Relaxed structures from a DFT study of the reaction Zn* + SiBr4(g) → [1 Si in Zn's place, with 2 Br adsorbed]* + ZnBr2(g) at a top Zn atom (originally bonded to 3 O) on bare wurtzite ZnO(10-10)

They can include metastable forms and reference structures, such as a clean host or a free molecule. Learned potentials proposed many of the starting structures, and made any amorphous part.

A slab (Br2O64SiZn63), relaxed in r2SCAN+rVV10 with the first 64 atoms held:
130
Lattice="12.232 0 0 -5.4269 10.9622 0 0 0 30" pbc="T T F"
O 2.527 0.332 6
O 8.643 0.332 6
O 4.228 3.072 6
O 10.344 3.072 6
O -0.187 5.813 6
O 5.929 5.813 6
O 1.514 8.554 6
O 7.63 8.554 6
Zn 0.992 1.289 6.344
Zn 7.108 1.289 6.344
Zn 2.693 4.03 6.344
Zn 8.809 4.03 6.344
Zn -1.722 6.77 6.344
Zn 4.394 6.77 6.344
Zn -0.02 9.511 6.344
Zn 6.096 9.511 6.344
Zn 3.892 1.382 6.815
Zn 10.008 1.382 6.815
Zn -0.522 4.123 6.815
Zn 5.593 4.123 6.815
Zn 1.179 6.863 6.815
Zn 7.295 6.863 6.815
Zn -3.236 9.604 6.815
Zn 2.88 9.604 6.815
O 5.562 0.35 6.964
O 11.678 0.35 6.964
O 1.147 3.091 6.964
O 7.263 3.091 6.964
O 2.848 5.832 6.964
O 8.964 5.832 6.964
O -1.566 8.572 6.964
O 4.55 8.572 6.964
O 3.349 1.715 8.765
O 9.465 1.715 8.765
O -1.066 4.455 8.765
O 5.05 4.455 8.765
O 0.635 7.196 8.765
O 6.751 7.196 8.765
O -3.779 9.936 8.765
O 2.336 9.936 8.765
Zn 6.102 0.01 8.878
Zn 12.218 0.01 8.878
Zn 1.687 2.75 8.878
Zn 7.803 2.75 8.878
Zn 3.389 5.491 8.878
Zn 9.505 5.491 8.878
Zn -1.026 8.231 8.878
Zn 5.09 8.231 8.878
Zn 3.021 0.02 9.675
Zn 9.136 0.02 9.675
Zn 4.722 2.76 9.675
Zn 10.838 2.76 9.675
Zn 0.307 5.501 9.675
Zn 6.423 5.501 9.675
Zn 2.008 8.242 9.675
Zn 8.124 8.242 9.675
O 0.285 1.722 9.758
O 6.401 1.722 9.758
O 1.986 4.463 9.758
O 8.102 4.463 9.758
O -2.428 7.203 9.758
O 3.688 7.203 9.758
O -0.727 9.944 9.758
O 5.389 9.944 9.758
O 2.482 0.329 11.56
O 8.629 0.35 11.568
Zn 0.829 1.4 11.645
Zn 6.944 1.401 11.645
O 4.196 3.09 11.554
O 10.312 3.088 11.56
Zn 2.52 4.117 11.643
Zn 8.623 4.105 11.624
O -0.221 5.832 11.562
O 5.895 5.816 11.608
Zn -1.89 6.869 11.617
Zn 4.212 6.862 11.641
O 1.497 8.557 11.564
O 7.603 8.588 11.566
Zn -0.174 9.612 11.618
Zn 5.921 9.628 11.638
Zn -0.524 4.12 12.44
Zn 7.314 6.869 12.388
O 5.581 0.329 12.511
Zn 3.912 1.355 12.451
Zn 10.025 1.381 12.461
O 7.252 3.101 12.544
Zn 5.56 4.084 12.526
O 8.949 5.824 12.498
Zn 1.177 6.855 12.45
O -1.575 8.574 12.492
Zn -3.226 9.617 12.484
Zn 2.882 9.605 12.452
O 11.695 0.342 12.57
O 1.127 3.099 12.551
O 2.837 5.823 12.554
O 4.561 8.559 12.552
O 3.348 1.677 14.262
O 9.438 1.795 14.348
O 2.278 9.938 14.346
O 5.049 4.437 14.45
O -1.106 4.503 14.359
Zn 9.445 5.476 14.4
O 0.565 7.221 14.363
O 6.923 7.362 14.437
Zn -1.069 8.323 14.397
Zn 6.017 0.047 14.476
Zn 12.2 0.009 14.523
Zn 1.734 2.728 14.497
Zn 7.733 2.813 14.507
Zn 3.378 5.471 14.496
Zn 5.043 8.305 14.499
O -3.858 9.692 14.451
Zn 9.199 0.001 14.958
Zn -1.212 2.675 14.963
Zn 0.473 5.402 14.952
Zn 6.525 5.464 15.031
O -2.694 7.355 14.993
Zn 2.152 8.134 14.963
Si -4.048 8.212 15.141
O 6.387 1.733 15.247
O 0.318 1.705 15.28
Zn 4.739 2.657 15.349
O 1.991 4.449 15.293
O 8.088 4.53 15.307
O 3.719 7.189 15.267
O -0.774 9.932 15.289
O 5.321 10.002 15.269
Zn 3.269 0.185 15.535
Br 7.687 8.476 17.276
Br 3.479 1.787 17.355

A slab (Br2O64SiZn63), relaxed in r2SCAN+rVV10 with the first 64 atoms held:
130
Lattice="12.232 0 0 -5.4269 10.9622 0 0 0 30" pbc="T T F"
O 2.527 0.332 6
O 8.643 0.332 6
O 4.228 3.072 6
O 10.344 3.072 6
O -0.187 5.813 6
O 5.929 5.813 6
O 1.514 8.554 6
O 7.63 8.554 6
Zn 0.992 1.289 6.344
Zn 7.108 1.289 6.344
Zn 2.693 4.03 6.344
Zn 8.809 4.03 6.344
Zn -1.722 6.77 6.344
Zn 4.394 6.77 6.344
Zn -0.02 9.511 6.344
Zn 6.096 9.511 6.344
Zn 3.892 1.382 6.815
Zn 10.008 1.382 6.815
Zn -0.522 4.123 6.815
Zn 5.593 4.123 6.815
Zn 1.179 6.863 6.815
Zn 7.295 6.863 6.815
Zn -3.236 9.604 6.815
Zn 2.88 9.604 6.815
O 5.562 0.35 6.964
O 11.678 0.35 6.964
O 1.147 3.091 6.964
O 7.263 3.091 6.964
O 2.848 5.832 6.964
O 8.964 5.832 6.964
O -1.566 8.572 6.964
O 4.55 8.572 6.964
O 3.349 1.715 8.765
O 9.465 1.715 8.765
O -1.066 4.455 8.765
O 5.05 4.455 8.765
O 0.635 7.196 8.765
O 6.751 7.196 8.765
O -3.779 9.936 8.765
O 2.336 9.936 8.765
Zn 6.102 0.01 8.878
Zn 12.218 0.01 8.878
Zn 1.687 2.75 8.878
Zn 7.803 2.75 8.878
Zn 3.389 5.491 8.878
Zn 9.505 5.491 8.878
Zn -1.026 8.231 8.878
Zn 5.09 8.231 8.878
Zn 3.021 0.02 9.675
Zn 9.136 0.02 9.675
Zn 4.722 2.76 9.675
Zn 10.838 2.76 9.675
Zn 0.307 5.501 9.675
Zn 6.423 5.501 9.675
Zn 2.008 8.242 9.675
Zn 8.124 8.242 9.675
O 0.285 1.722 9.758
O 6.401 1.722 9.758
O 1.986 4.463 9.758
O 8.102 4.463 9.758
O -2.428 7.203 9.758
O 3.688 7.203 9.758
O -0.727 9.944 9.758
O 5.389 9.944 9.758
O 8.61 0.336 11.547
O 10.325 3.088 11.543
O 2.496 0.334 11.582
Zn 0.823 1.409 11.635
O 4.179 3.094 11.562
Zn 2.5 4.14 11.638
Zn 8.637 4.078 11.63
O -0.212 5.794 11.592
O 5.895 5.858 11.578
Zn -1.869 6.842 11.613
Zn 4.197 6.886 11.64
O 1.52 8.584 11.594
O 7.589 8.565 11.552
Zn -0.15 9.63 11.623
Zn 5.899 9.607 11.633
Zn 6.951 1.393 11.655
Zn 3.907 1.376 12.444
Zn 10.031 1.36 12.448
Zn 5.59 4.125 12.429
Zn 7.342 6.846 12.391
Zn -3.222 9.566 12.387
O 11.714 0.322 12.513
O 1.131 3.102 12.538
O 7.233 3.102 12.546
Zn -0.565 4.083 12.537
O 2.824 5.838 12.54
O 8.971 5.803 12.509
Zn 1.166 6.872 12.454
O -1.554 8.566 12.49
O 5.564 0.346 12.562
O 4.541 8.563 12.553
Zn 2.891 9.66 12.557
O 9.45 1.766 14.223
O 3.293 1.706 14.345
O 5.032 4.522 14.335
Zn 9.476 5.437 14.421
O 0.602 7.2 14.401
O 6.927 7.382 14.409
Zn -1.025 8.278 14.397
O -3.857 9.693 14.407
Zn 6.066 0.029 14.538
Zn 12.077 0.069 14.474
Zn 1.622 2.778 14.477
Zn 7.811 2.767 14.526
O -1.104 4.419 14.469
Zn 3.338 5.514 14.473
Zn 5.01 8.328 14.495
O 2.342 9.996 14.467
Zn 4.83 2.706 14.947
Zn 0.456 5.371 15
Zn 6.526 5.484 14.985
O -2.685 7.354 14.964
Zn 2.171 8.177 15.002
Zn -2.35 10.901 14.991
Si -4.043 8.203 15.119
O 5.301 9.998 15.238
O 0.295 1.707 15.254
O 6.365 1.757 15.275
O 2.017 4.446 15.316
O 8.058 4.533 15.276
O 3.721 7.189 15.286
O -0.803 9.939 15.276
Zn 9.197 0.147 15.366
Zn 10.847 2.606 15.366
Br 7.719 8.492 17.249
Br 9.531 1.716 17.284
